Relaxed surfaces of Zr3Pt4 (R-3)

Miller indices refer to the conventional cell with roughly a = 12.5 Å, c = 5.5 Å. A slab's termination, or an adsorbate's site, needn't be the most stable one. Unless it was free, the lattice is the bulk crystal's, which may come from another functional.

A (11-20) slab with H added as an adsorbate (1 H, 64 Pt and 48 Zr atoms), relaxed in r2SCAN with the first 60 atoms held:
113
Lattice="11.0947 0 0 -1.8491 14.5573 0 0 0 27.607" pbc="T T F"
Pt 3.515 14.431 6.333
Pt 9.062 14.431 6.333
Pt 0.798 14.443 6.518
Pt 6.345 14.443 6.518
Zr -0.635 12.235 7.11
Zr 4.912 12.235 7.11
Zr 2.96 4.706 7.299
Zr 8.507 4.706 7.299
Pt 2.017 11.577 7.328
Pt 7.564 11.577 7.328
Pt 0.171 4.344 7.51
Pt 5.719 4.344 7.51
Zr 1.057 1.696 7.87
Zr 6.605 1.696 7.87
Zr 2.99 9.144 7.993
Zr 8.538 9.144 7.993
Pt 0.152 9.546 8.233
Pt 5.699 9.546 8.233
Pt 3.745 2.284 8.283
Pt 9.292 2.284 8.283
Zr 0.518 6.811 8.681
Zr 6.065 6.811 8.681
Zr 2.422 13.965 8.66
Zr 7.969 13.965 8.66
Pt 3.347 6.644 9.141
Pt 8.894 6.644 9.141
Pt -0.237 13.82 9.388
Pt 5.31 13.82 9.388
Pt 3.924 11.413 9.465
Pt 9.472 11.413 9.465
Pt 2.128 4.141 9.753
Pt 7.676 4.141 9.753
Zr 4.926 3.994 10.112
Zr 10.474 3.994 10.112
Zr 1.226 11.307 10.072
Zr 6.773 11.307 10.072
Pt 5.284 1.147 10.429
Pt 10.831 1.147 10.429
Pt 1.607 8.523 10.502
Pt 7.155 8.523 10.502
Zr 2.438 1.603 10.856
Zr 7.986 1.603 10.856
Zr 4.3 9.062 10.97
Zr 9.848 9.062 10.97
Pt -0.325 6.59 11.416
Pt 5.222 6.59 11.416
Pt 1.617 13.741 11.59
Pt 7.164 13.741 11.59
Zr 2.43 6.069 11.736
Zr 7.978 6.069 11.736
Zr -1.25 13.184 11.801
Zr 4.298 13.184 11.801
Pt 3.469 3.63 12.504
Pt 9.016 3.63 12.504
Pt 0.769 3.686 12.509
Pt 6.317 3.686 12.509
Pt 0.23 10.927 12.603
Pt 2.929 10.871 12.598
Pt 5.777 10.927 12.603
Pt 8.476 10.871 12.598
Zr 4.943 1.379 13.306
Zr 10.49 1.371 13.295
Zr 1.295 8.486 13.379
Zr 6.83 8.499 13.366
Pt 2.083 0.83 13.517
Pt 7.621 0.825 13.516
Pt 4.038 7.99 13.691
Pt 9.592 8.003 13.689
Zr -0.578 5.523 14.117
Zr 4.968 5.517 14.129
Zr 1.261 12.967 14.249
Zr 6.8 12.963 14.248
Pt 7.676 6.058 14.593
Pt 2.133 6.052 14.658
Pt -1.591 13.414 14.669
Pt 3.952 13.428 14.683
Zr 2.468 3.284 15.03
Zr 8.008 3.27 15.025
Zr -1.222 10.578 15
Zr 4.32 10.589 14.999
Pt 7.119 10.43 15.35
Pt 1.576 10.435 15.356
Pt -0.246 3.163 15.604
Pt 9.479 0.746 15.711
Pt 3.935 0.777 15.723
Pt 5.298 3.207 15.654
Pt 0.368 7.938 15.973
Pt 5.916 7.916 15.951
Zr 1.269 0.608 16.421
Zr 6.816 0.618 16.439
Zr 8.752 7.762 16.431
Zr 3.207 7.788 16.451
Pt -0.043 12.298 16.823
Pt 5.502 12.295 16.828
Pt 9.087 5.021 16.874
Pt 3.494 5.063 16.964
Zr 0.684 5.418 17.103
Zr 6.289 5.437 17.107
Zr 2.637 12.897 17.24
Zr 8.186 12.878 17.235
Pt 3.531 10.247 17.609
Pt 9.077 10.231 17.597
Pt 1.653 2.959 17.766
Pt 7.235 2.987 17.77
Zr 0.744 9.88 17.813
Zr 6.288 9.864 17.798
Zr 4.331 2.364 18.02
Zr 9.88 2.351 17.983
H 4.44 4.781 18.369
Pt 2.895 0.149 18.571
Pt 8.443 0.148 18.571
Pt 0.178 0.153 18.752
Pt 5.726 0.17 18.766

A (11-20) slab with H added as an adsorbate (1 H, 64 Pt and 48 Zr atoms), relaxed in r2SCAN with the first 60 atoms held:
113
Lattice="11.0947 0 0 -1.8491 14.5573 0 0 0 27.607" pbc="T T F"
Pt 3.515 14.431 6.333
Pt 9.062 14.431 6.333
Pt 0.798 14.443 6.518
Pt 6.345 14.443 6.518
Zr -0.635 12.235 7.11
Zr 4.912 12.235 7.11
Zr 2.96 4.706 7.299
Zr 8.507 4.706 7.299
Pt 2.017 11.577 7.328
Pt 7.564 11.577 7.328
Pt 0.171 4.344 7.51
Pt 5.719 4.344 7.51
Zr 1.057 1.696 7.87
Zr 6.605 1.696 7.87
Zr 2.99 9.144 7.993
Zr 8.538 9.144 7.993
Pt 0.152 9.546 8.233
Pt 5.699 9.546 8.233
Pt 3.745 2.284 8.283
Pt 9.292 2.284 8.283
Zr 0.518 6.811 8.681
Zr 6.065 6.811 8.681
Zr 2.422 13.965 8.66
Zr 7.969 13.965 8.66
Pt 3.347 6.644 9.141
Pt 8.894 6.644 9.141
Pt -0.237 13.82 9.388
Pt 5.31 13.82 9.388
Pt 3.924 11.413 9.465
Pt 9.472 11.413 9.465
Pt 2.128 4.141 9.753
Pt 7.676 4.141 9.753
Zr 4.926 3.994 10.112
Zr 10.474 3.994 10.112
Zr 1.226 11.307 10.072
Zr 6.773 11.307 10.072
Pt 5.284 1.147 10.429
Pt 10.831 1.147 10.429
Pt 1.607 8.523 10.502
Pt 7.155 8.523 10.502
Zr 2.438 1.603 10.856
Zr 7.986 1.603 10.856
Zr 4.3 9.062 10.97
Zr 9.848 9.062 10.97
Pt -0.325 6.59 11.416
Pt 5.222 6.59 11.416
Pt 1.617 13.741 11.59
Pt 7.164 13.741 11.59
Zr 2.43 6.069 11.736
Zr 7.978 6.069 11.736
Zr -1.25 13.184 11.801
Zr 4.298 13.184 11.801
Pt 3.469 3.63 12.504
Pt 9.016 3.63 12.504
Pt 0.769 3.686 12.509
Pt 6.317 3.686 12.509
Pt 0.23 10.927 12.603
Pt 2.929 10.871 12.598
Pt 5.777 10.927 12.603
Pt 8.476 10.871 12.598
Zr 4.936 1.369 13.306
Zr 10.493 1.37 13.312
Zr 1.26 8.505 13.395
Zr 6.814 8.482 13.363
Pt 2.067 0.779 13.516
Pt 7.618 0.809 13.513
Pt 4.009 7.947 13.677
Pt 9.568 7.957 13.696
Zr -0.609 5.488 14.142
Zr 4.937 5.483 14.138
Zr 6.797 12.948 14.248
Zr 1.24 12.918 14.254
Pt 2.081 6.021 14.608
Pt 7.63 6.022 14.599
Pt -1.6 13.377 14.687
Pt 3.941 13.397 14.66
Zr 2.46 3.234 15.026
Zr 8.01 3.241 15.032
Zr -1.216 10.531 15.01
Zr 4.33 10.544 14.965
Pt 7.119 10.409 15.343
Pt 1.628 10.394 15.47
Pt -0.237 3.132 15.644
Pt 5.309 3.129 15.641
Pt 3.92 0.72 15.712
Pt 9.468 0.725 15.717
Pt 5.88 7.903 15.944
Pt 0.334 7.899 15.981
Zr 1.258 0.575 16.436
Zr 6.802 0.576 16.433
Zr 3.164 7.729 16.418
Zr 8.703 7.732 16.427
Pt 5.463 12.247 16.813
Pt 3.538 4.993 16.873
Pt 9.086 5.002 16.871
Pt -0.09 12.241 16.855
Zr 0.702 5.392 17.117
Zr 6.236 5.4 17.114
Zr 2.594 12.841 17.216
Zr 8.149 12.842 17.238
Pt 9.018 10.204 17.599
Pt 3.409 10.171 17.667
Pt 1.673 2.957 17.776
Pt 7.218 2.966 17.77
Zr 6.238 9.823 17.797
Zr 0.675 9.817 17.858
Zr 4.326 2.301 17.997
Zr 9.87 2.305 17.999
Pt 2.876 0.107 18.578
Pt 8.421 0.103 18.576
Pt 0.162 0.105 18.76
Pt 5.71 0.088 18.751
H 4.281 9.727 19.006

A (11-20) slab with H added as an adsorbate (1 H, 64 Pt and 48 Zr atoms), relaxed in r2SCAN with the first 60 atoms held:
113
Lattice="11.0947 0 0 -1.8491 14.5573 0 0 0 27.607" pbc="T T F"
Pt 3.515 14.431 6.333
Pt 9.062 14.431 6.333
Pt 0.798 14.443 6.518
Pt 6.345 14.443 6.518
Zr -0.635 12.235 7.11
Zr 4.912 12.235 7.11
Zr 2.96 4.706 7.299
Zr 8.507 4.706 7.299
Pt 2.017 11.577 7.328
Pt 7.564 11.577 7.328
Pt 0.171 4.344 7.51
Pt 5.719 4.344 7.51
Zr 1.057 1.696 7.87
Zr 6.605 1.696 7.87
Zr 2.99 9.144 7.993
Zr 8.538 9.144 7.993
Pt 0.152 9.546 8.233
Pt 5.699 9.546 8.233
Pt 3.745 2.284 8.283
Pt 9.292 2.284 8.283
Zr 0.518 6.811 8.681
Zr 6.065 6.811 8.681
Zr 2.422 13.965 8.66
Zr 7.969 13.965 8.66
Pt 3.347 6.644 9.141
Pt 8.894 6.644 9.141
Pt -0.237 13.82 9.388
Pt 5.31 13.82 9.388
Pt 3.924 11.413 9.465
Pt 9.472 11.413 9.465
Pt 2.128 4.141 9.753
Pt 7.676 4.141 9.753
Zr 4.926 3.994 10.112
Zr 10.474 3.994 10.112
Zr 1.226 11.307 10.072
Zr 6.773 11.307 10.072
Pt 5.284 1.147 10.429
Pt 10.831 1.147 10.429
Pt 1.607 8.523 10.502
Pt 7.155 8.523 10.502
Zr 2.438 1.603 10.856
Zr 7.986 1.603 10.856
Zr 4.3 9.062 10.97
Zr 9.848 9.062 10.97
Pt -0.325 6.59 11.416
Pt 5.222 6.59 11.416
Pt 1.617 13.741 11.59
Pt 7.164 13.741 11.59
Zr 2.43 6.069 11.736
Zr 7.978 6.069 11.736
Zr -1.25 13.184 11.801
Zr 4.298 13.184 11.801
Pt 3.469 3.63 12.504
Pt 9.016 3.63 12.504
Pt 0.769 3.686 12.509
Pt 6.317 3.686 12.509
Pt 0.23 10.927 12.603
Pt 2.929 10.871 12.598
Pt 5.777 10.927 12.603
Pt 8.476 10.871 12.598
Zr 4.941 1.371 13.307
Zr 10.483 1.371 13.304
Zr 1.293 8.504 13.393
Zr 6.837 8.487 13.362
Pt 2.07 0.815 13.515
Pt 7.614 0.797 13.516
Pt 4.038 7.965 13.685
Pt 9.596 7.976 13.69
Zr -0.561 5.5 14.137
Zr 4.964 5.491 14.146
Zr 6.779 12.939 14.254
Zr 1.234 12.954 14.263
Pt 2.123 6.048 14.624
Pt 7.702 5.989 14.551
Pt -1.623 13.407 14.662
Pt 3.919 13.4 14.671
Zr 8.031 3.228 15.038
Zr 2.479 3.267 15.038
Zr -1.247 10.543 15.001
Zr 4.3 10.531 14.991
Pt 1.545 10.442 15.402
Pt 7.075 10.393 15.356
Pt -0.215 3.135 15.633
Pt 5.333 3.147 15.642
Pt 9.468 0.741 15.72
Pt 3.92 0.751 15.718
Pt 5.955 7.784 15.913
Pt 0.368 7.912 15.98
Zr 1.261 0.592 16.434
Zr 6.802 0.564 16.439
Zr 8.745 7.713 16.417
Zr 3.238 7.778 16.433
Pt -0.128 12.289 16.821
Pt 5.46 12.286 16.808
Pt 3.567 5.017 16.89
Pt 9.116 4.99 16.869
Zr 0.733 5.426 17.12
Zr 6.286 5.371 17.133
Zr 8.133 12.855 17.233
Zr 2.572 12.891 17.301
Pt 9.016 10.194 17.57
Pt 3.476 10.259 17.631
Zr 6.129 9.772 17.749
Pt 7.249 2.94 17.778
Pt 1.686 2.982 17.773
Zr 0.671 9.889 17.85
Zr 4.336 2.336 18.001
Zr 9.905 2.321 18.004
Pt 8.436 0.137 18.588
Pt 2.875 0.152 18.607
H 2.318 11.062 18.742
Pt 0.169 0.106 18.757
Pt 5.719 0.158 18.785

A (11-20) slab with CO added as an adsorbate (1 C, 1 O, 64 Pt and 48 Zr atoms), relaxed in r2SCAN with the first 60 atoms held:
114
Lattice="11.0947 0 0 -1.8491 14.5573 0 0 0 27.607" pbc="T T F"
Pt 3.515 14.431 6.333
Pt 9.062 14.431 6.333
Pt 0.798 14.443 6.518
Pt 6.345 14.443 6.518
Zr -0.635 12.235 7.11
Zr 4.912 12.235 7.11
Zr 2.96 4.706 7.299
Zr 8.507 4.706 7.299
Pt 2.017 11.577 7.328
Pt 7.564 11.577 7.328
Pt 0.171 4.344 7.51
Pt 5.719 4.344 7.51
Zr 1.057 1.696 7.87
Zr 6.605 1.696 7.87
Zr 2.99 9.144 7.993
Zr 8.538 9.144 7.993
Pt 0.152 9.546 8.233
Pt 5.699 9.546 8.233
Pt 3.745 2.284 8.283
Pt 9.292 2.284 8.283
Zr 0.518 6.811 8.681
Zr 6.065 6.811 8.681
Zr 2.422 13.965 8.66
Zr 7.969 13.965 8.66
Pt 3.347 6.644 9.141
Pt 8.894 6.644 9.141
Pt -0.237 13.82 9.388
Pt 5.31 13.82 9.388
Pt 3.924 11.413 9.465
Pt 9.472 11.413 9.465
Pt 2.128 4.141 9.753
Pt 7.676 4.141 9.753
Zr 4.926 3.994 10.112
Zr 10.474 3.994 10.112
Zr 1.226 11.307 10.072
Zr 6.773 11.307 10.072
Pt 5.284 1.147 10.429
Pt 10.831 1.147 10.429
Pt 1.607 8.523 10.502
Pt 7.155 8.523 10.502
Zr 2.438 1.603 10.856
Zr 7.986 1.603 10.856
Zr 4.3 9.062 10.97
Zr 9.848 9.062 10.97
Pt -0.325 6.59 11.416
Pt 5.222 6.59 11.416
Pt 1.617 13.741 11.59
Pt 7.164 13.741 11.59
Zr 2.43 6.069 11.736
Zr 7.978 6.069 11.736
Zr -1.25 13.184 11.801
Zr 4.298 13.184 11.801
Pt 3.469 3.63 12.504
Pt 9.016 3.63 12.504
Pt 0.769 3.686 12.509
Pt 6.317 3.686 12.509
Pt 0.23 10.927 12.603
Pt 2.929 10.871 12.598
Pt 5.777 10.927 12.603
Pt 8.476 10.871 12.598
Zr 4.951 1.365 13.292
Zr 10.507 1.371 13.311
Zr 1.245 8.497 13.349
Zr 6.776 8.478 13.374
Pt 2.085 0.784 13.513
Pt 7.634 0.79 13.52
Pt 9.503 7.917 13.605
Pt 4.006 7.997 13.674
Zr 4.903 5.499 14.138
Zr -0.576 5.508 14.228
Zr 1.271 12.921 14.26
Zr 6.824 12.928 14.25
Pt 7.585 5.997 14.581
Pt 2.09 6.06 14.599
Pt -1.578 13.374 14.674
Pt 3.966 13.386 14.672
Zr 2.454 3.245 15.033
Zr 8.06 3.227 15.04
Zr -1.197 10.522 14.994
Zr 4.322 10.541 15.011
Pt 1.594 10.367 15.428
Pt 7.123 10.371 15.358
Pt -0.215 3.088 15.637
Pt 5.371 3.096 15.598
Pt 3.939 0.724 15.702
Pt 9.492 0.694 15.715
Pt 0.143 7.966 15.817
Pt 5.83 7.894 16.001
Zr 1.293 0.559 16.442
Zr 6.839 0.575 16.434
Zr 8.613 7.747 16.37
Zr 3.031 7.774 16.503
Pt 3.613 4.938 16.792
Pt 9.129 5.006 16.813
Pt -0.021 12.271 16.812
Pt 5.56 12.291 16.804
Zr 6.269 5.384 17.096
Zr 0.795 5.471 17.31
Zr 8.233 12.815 17.251
Zr 2.654 12.889 17.252
Pt 9.092 10.177 17.566
Pt 3.577 10.326 17.614
C 1.249 7.625 17.744
Pt 1.715 2.959 17.786
Pt 7.276 2.972 17.76
Zr 6.286 9.857 17.817
Zr 0.78 9.837 17.941
Zr 4.375 2.296 17.969
Zr 9.92 2.283 17.999
Pt 2.923 0.124 18.606
Pt 8.474 0.093 18.568
O 0.519 7.023 18.697
Pt 0.213 0.095 18.773
Pt 5.766 0.125 18.78

A (11-20) slab with CO added as an adsorbate (1 C, 1 O, 64 Pt and 48 Zr atoms), relaxed in r2SCAN with the first 60 atoms held:
114
Lattice="11.0947 0 0 -1.8491 14.5573 0 0 0 27.607" pbc="T T F"
Pt 3.515 14.431 6.333
Pt 9.062 14.431 6.333
Pt 0.798 14.443 6.518
Pt 6.345 14.443 6.518
Zr -0.635 12.235 7.11
Zr 4.912 12.235 7.11
Zr 2.96 4.706 7.299
Zr 8.507 4.706 7.299
Pt 2.017 11.577 7.328
Pt 7.564 11.577 7.328
Pt 0.171 4.344 7.51
Pt 5.719 4.344 7.51
Zr 1.057 1.696 7.87
Zr 6.605 1.696 7.87
Zr 2.99 9.144 7.993
Zr 8.538 9.144 7.993
Pt 0.152 9.546 8.233
Pt 5.699 9.546 8.233
Pt 3.745 2.284 8.283
Pt 9.292 2.284 8.283
Zr 0.518 6.811 8.681
Zr 6.065 6.811 8.681
Zr 2.422 13.965 8.66
Zr 7.969 13.965 8.66
Pt 3.347 6.644 9.141
Pt 8.894 6.644 9.141
Pt -0.237 13.82 9.388
Pt 5.31 13.82 9.388
Pt 3.924 11.413 9.465
Pt 9.472 11.413 9.465
Pt 2.128 4.141 9.753
Pt 7.676 4.141 9.753
Zr 4.926 3.994 10.112
Zr 10.474 3.994 10.112
Zr 1.226 11.307 10.072
Zr 6.773 11.307 10.072
Pt 5.284 1.147 10.429
Pt 10.831 1.147 10.429
Pt 1.607 8.523 10.502
Pt 7.155 8.523 10.502
Zr 2.438 1.603 10.856
Zr 7.986 1.603 10.856
Zr 4.3 9.062 10.97
Zr 9.848 9.062 10.97
Pt -0.325 6.59 11.416
Pt 5.222 6.59 11.416
Pt 1.617 13.741 11.59
Pt 7.164 13.741 11.59
Zr 2.43 6.069 11.736
Zr 7.978 6.069 11.736
Zr -1.25 13.184 11.801
Zr 4.298 13.184 11.801
Pt 3.469 3.63 12.504
Pt 9.016 3.63 12.504
Pt 0.769 3.686 12.509
Pt 6.317 3.686 12.509
Pt 0.23 10.927 12.603
Pt 2.929 10.871 12.598
Pt 5.777 10.927 12.603
Pt 8.476 10.871 12.598
Zr 4.945 1.375 13.316
Zr 10.474 1.37 13.314
Zr 6.88 8.534 13.315
Zr 1.313 8.503 13.401
Pt 2.058 0.795 13.511
Pt 7.614 0.785 13.52
Pt 4.011 7.964 13.619
Pt 9.618 7.997 13.67
Zr -0.572 5.495 14.123
Zr 4.963 5.491 14.178
Zr 1.239 12.941 14.256
Zr 6.78 12.916 14.283
Pt 7.705 6.002 14.527
Pt 2.123 6.035 14.63
Pt -1.621 13.392 14.674
Pt 3.946 13.387 14.687
Zr 2.455 3.257 15.041
Zr 4.306 10.534 14.997
Zr -1.261 10.569 15.013
Zr 7.99 3.269 15.059
Pt 1.541 10.428 15.397
Pt 7.091 10.382 15.457
Pt -0.255 3.136 15.643
Pt 5.306 3.115 15.62
Pt 3.906 0.725 15.711
Pt 9.456 0.717 15.724
Pt 5.926 7.845 15.691
Pt 0.369 7.88 15.969
Zr 1.236 0.58 16.435
Zr 8.774 7.743 16.361
Zr 6.804 0.583 16.456
Zr 3.287 7.731 16.571
Pt 3.526 4.903 16.871
Pt 9.068 5.026 16.869
Pt 5.447 12.237 16.859
Pt -0.114 12.266 16.856
Zr 0.695 5.398 17.104
Zr 2.587 12.87 17.246
Zr 6.207 5.636 17.302
Zr 8.12 12.817 17.256
Pt 9.019 10.184 17.598
Pt 3.442 10.323 17.627
Pt 1.647 2.949 17.785
Pt 7.179 3.058 17.759
Zr 6.101 9.471 17.845
Zr 0.651 9.825 17.817
C 4.91 7.514 17.947
Zr 4.32 2.299 17.993
Zr 9.816 2.312 17.986
Pt 2.855 0.124 18.591
Pt 8.41 0.094 18.595
Pt 0.135 0.117 18.751
Pt 5.704 0.104 18.782
O 5.958 7.311 18.761

A (14-50) slab (32 Pt and 24 Zr atoms), relaxed in r2SCAN with the first 28 atoms held:
56
Lattice="5.5474 0 0 1.8491 19.2575 0 0 0 22.7954" pbc="T T F"
Pt 5.302 12.192 9.885
Pt 2.094 15.316 9.882
Zr 1.261 1.246 9.983
Zr 6.135 18.011 9.982
Pt 5.792 3.754 10.209
Zr 3.11 4.385 10.206
Pt 1.849 6.878 10.206
Pt 4.623 6.878 10.206
Zr 6.135 9.37 10.207
Pt 3.453 10.002 10.204
Zr 2.437 12.509 10.43
Zr 4.96 15.002 10.43
Pt 3.943 1.564 10.528
Pt 3.453 17.697 10.53
Pt 2.094 2.936 12.265
Pt 7.151 19.069 12.267
Zr 0.588 5.631 12.365
Zr 3.11 8.124 12.365
Pt 2.094 10.631 12.591
Zr 4.96 11.263 12.588
Pt 3.698 13.755 12.589
Pt 6.472 13.755 12.589
Zr 2.437 16.248 12.589
Pt 5.302 16.879 12.587
Zr 2.437 0.13 12.812
Zr 4.96 2.622 12.813
Pt 3.453 5.318 12.913
Pt 5.792 8.441 12.911
Pt 3.14 4.94 7.617
Pt 5.784 8.391 7.732
Zr 4.363 11.104 7.693
Zr 6.675 13.659 7.738
Pt 1.324 2.788 7.779
Zr 4.158 2.329 7.909
Pt 5.793 16.248 7.918
Zr 3.121 16.754 7.895
Pt 1.856 19.214 7.866
Pt 4.619 19.183 7.998
Zr 5.757 5.536 8.112
Zr 3.155 8.015 8.145
Pt 1.672 10.858 8.13
Pt 3.854 13.899 8.116
Pt 1.694 6.734 14.68
Pt 3.876 9.775 14.666
Zr 2.392 12.618 14.651
Zr 5.338 15.097 14.684
Pt 0.928 1.451 14.797
Pt 3.691 1.419 14.93
Zr 2.427 3.879 14.9
Pt 5.301 4.385 14.877
Zr 6.937 18.304 14.886
Pt 4.223 17.845 15.016
Zr 4.419 6.974 15.057
Zr 1.184 9.529 15.102
Pt 5.311 12.242 15.063
Pt 2.407 15.694 15.178

A (14-50) slab (32 Pt and 24 Zr atoms), relaxed in r2SCAN with the first 28 atoms held:
56
Lattice="5.5474 0 0 1.8491 19.2575 0 0 0 22.7954" pbc="T T F"
Pt 3.14 4.94 6.367
Zr 4.363 11.104 6.443
Pt 1.324 2.788 6.529
Pt 5.784 8.391 6.482
Zr 6.675 13.659 6.488
Zr 3.121 16.754 6.645
Pt 1.856 19.214 6.616
Zr 4.158 2.329 6.659
Pt 5.793 16.248 6.668
Pt 4.619 19.183 6.748
Zr 5.757 5.536 6.862
Zr 3.155 8.015 6.895
Pt 1.672 10.858 6.88
Pt 3.854 13.899 6.866
Pt 5.302 12.192 8.635
Pt 2.094 15.316 8.632
Zr 1.261 1.246 8.733
Zr 6.135 18.011 8.732
Pt 5.792 3.754 8.959
Zr 3.11 4.385 8.956
Pt 1.849 6.878 8.956
Pt 4.623 6.878 8.956
Zr 6.135 9.37 8.957
Pt 3.453 10.002 8.954
Zr 2.437 12.509 9.18
Zr 4.96 15.002 9.18
Pt 3.943 1.564 9.278
Pt 3.453 17.697 9.28
Pt 2.116 2.969 11.037
Pt 7.175 18.984 11.036
Zr 0.599 5.572 11.139
Zr 3.06 8.201 11.147
Zr 4.912 11.33 11.236
Zr 2.408 16.145 11.251
Pt 2.081 10.702 11.437
Pt 5.258 16.771 11.4
Pt 1.399 13.597 11.48
Zr 2.489 0.151 11.63
Zr 4.977 2.494 11.62
Pt 3.411 5.403 11.625
Pt 5.799 8.462 11.651
Pt 4.229 13.999 11.721
Pt 1.688 6.752 13.432
Pt 3.956 9.851 13.42
Pt 1.02 1.472 13.645
Zr 2.483 3.902 13.637
Pt 5.325 4.394 13.572
Zr 2.832 12.627 13.587
Zr 7.092 18.318 13.628
Pt 5.681 12.252 13.661
Zr 5.684 15.197 13.659
Pt 3.775 1.442 13.792
Zr 4.437 7.013 13.778
Zr 1.241 9.581 13.846
Pt 2.737 15.736 13.85
Pt 4.425 17.981 13.898

A (14-50) slab with H added as an adsorbate (1 H, 64 Pt and 48 Zr atoms), relaxed in r2SCAN with the first 56 atoms held:
113
Lattice="11.0947 0 0 1.8491 19.2575 0 0 0 22.7954" pbc="T T F"
Pt 3.14 4.94 6.367
Pt 8.688 4.94 6.367
Zr 4.363 11.104 6.443
Zr 9.911 11.104 6.443
Pt 1.324 2.788 6.529
Pt 6.871 2.788 6.529
Pt 5.784 8.391 6.482
Pt 11.331 8.391 6.482
Zr 6.675 13.659 6.488
Zr 12.223 13.659 6.488
Zr 3.121 16.754 6.645
Zr 8.668 16.754 6.645
Pt 1.856 19.214 6.616
Pt 7.403 19.214 6.616
Zr 4.158 2.329 6.659
Zr 9.705 2.329 6.659
Pt 5.793 16.248 6.668
Pt 11.341 16.248 6.668
Pt 4.619 19.183 6.748
Pt 10.167 19.183 6.748
Zr 5.757 5.536 6.862
Zr 11.304 5.536 6.862
Zr 3.155 8.015 6.895
Zr 8.702 8.015 6.895
Pt 1.672 10.858 6.88
Pt 7.219 10.858 6.88
Pt 3.854 13.899 6.866
Pt 9.401 13.899 6.866
Pt 5.302 12.192 8.635
Pt 10.85 12.192 8.635
Pt 2.094 15.316 8.632
Pt 7.642 15.316 8.632
Zr 1.261 1.246 8.733
Zr 6.809 1.246 8.733
Zr 6.135 18.011 8.732
Zr 11.682 18.011 8.732
Pt 5.792 3.754 8.959
Pt 11.34 3.754 8.959
Zr 3.11 4.385 8.956
Zr 8.658 4.385 8.956
Pt 1.849 6.878 8.956
Pt 4.623 6.878 8.956
Pt 7.396 6.878 8.956
Pt 10.17 6.878 8.956
Zr 6.135 9.37 8.957
Zr 11.682 9.37 8.957
Pt 3.453 10.002 8.954
Pt 9.001 10.002 8.954
Zr 2.437 12.509 9.18
Zr 7.984 12.509 9.18
Zr 4.96 15.002 9.18
Zr 10.507 15.002 9.18
Pt 3.943 1.564 9.278
Pt 9.491 1.564 9.278
Pt 3.453 17.697 9.28
Pt 9.001 17.697 9.28
Pt 2.117 2.972 11.037
Pt 7.664 2.971 11.038
Pt 7.173 18.982 11.037
Pt 12.724 18.986 11.04
Zr 0.605 5.582 11.142
Zr 6.152 5.571 11.139
Zr 8.627 8.194 11.144
Zr 3.071 8.202 11.151
Zr 4.934 11.307 11.219
Zr 10.48 11.33 11.232
Zr 7.96 16.138 11.255
Zr 2.431 16.156 11.299
Pt 2.097 10.704 11.436
Pt 7.657 10.692 11.441
Pt 5.261 16.78 11.402
Pt 10.797 16.785 11.373
Pt 1.466 13.614 11.505
Pt 7.022 13.588 11.518
Zr 2.487 0.157 11.62
Zr 8.033 0.156 11.623
Zr 4.978 2.494 11.618
Zr 10.523 2.507 11.611
Pt 3.416 5.405 11.626
Pt 8.966 5.398 11.629
Pt 5.818 8.452 11.652
Pt 11.362 8.462 11.658
Pt 4.286 13.97 11.676
Pt 9.82 13.988 11.722
Pt 1.695 6.746 13.44
Pt 7.244 6.733 13.439
Pt 3.983 9.858 13.419
Pt 9.536 9.859 13.43
Pt 1.014 1.478 13.633
Pt 6.561 1.459 13.64
Zr 2.488 3.9 13.638
Zr 8.034 3.901 13.642
Pt 5.33 4.39 13.57
Pt 10.88 4.398 13.572
Pt 5.755 12.178 13.619
Pt 11.312 12.252 13.627
Zr 8.45 12.606 13.618
Zr 2.937 12.664 13.627
Zr 11.193 15.265 13.643
Zr 7.088 18.297 13.629
Zr 12.63 18.318 13.637
Zr 5.619 15.187 13.67
Pt 3.773 1.433 13.782
Pt 9.315 1.452 13.777
Zr 4.443 7.009 13.779
Zr 9.991 7.019 13.784
Zr 1.273 9.599 13.844
Zr 6.832 9.553 13.848
Pt 8.245 15.709 13.851
Pt 4.427 18.008 13.899
Pt 9.958 17.974 13.887
Pt 2.691 15.779 13.955
H 3.738 14.539 14.761
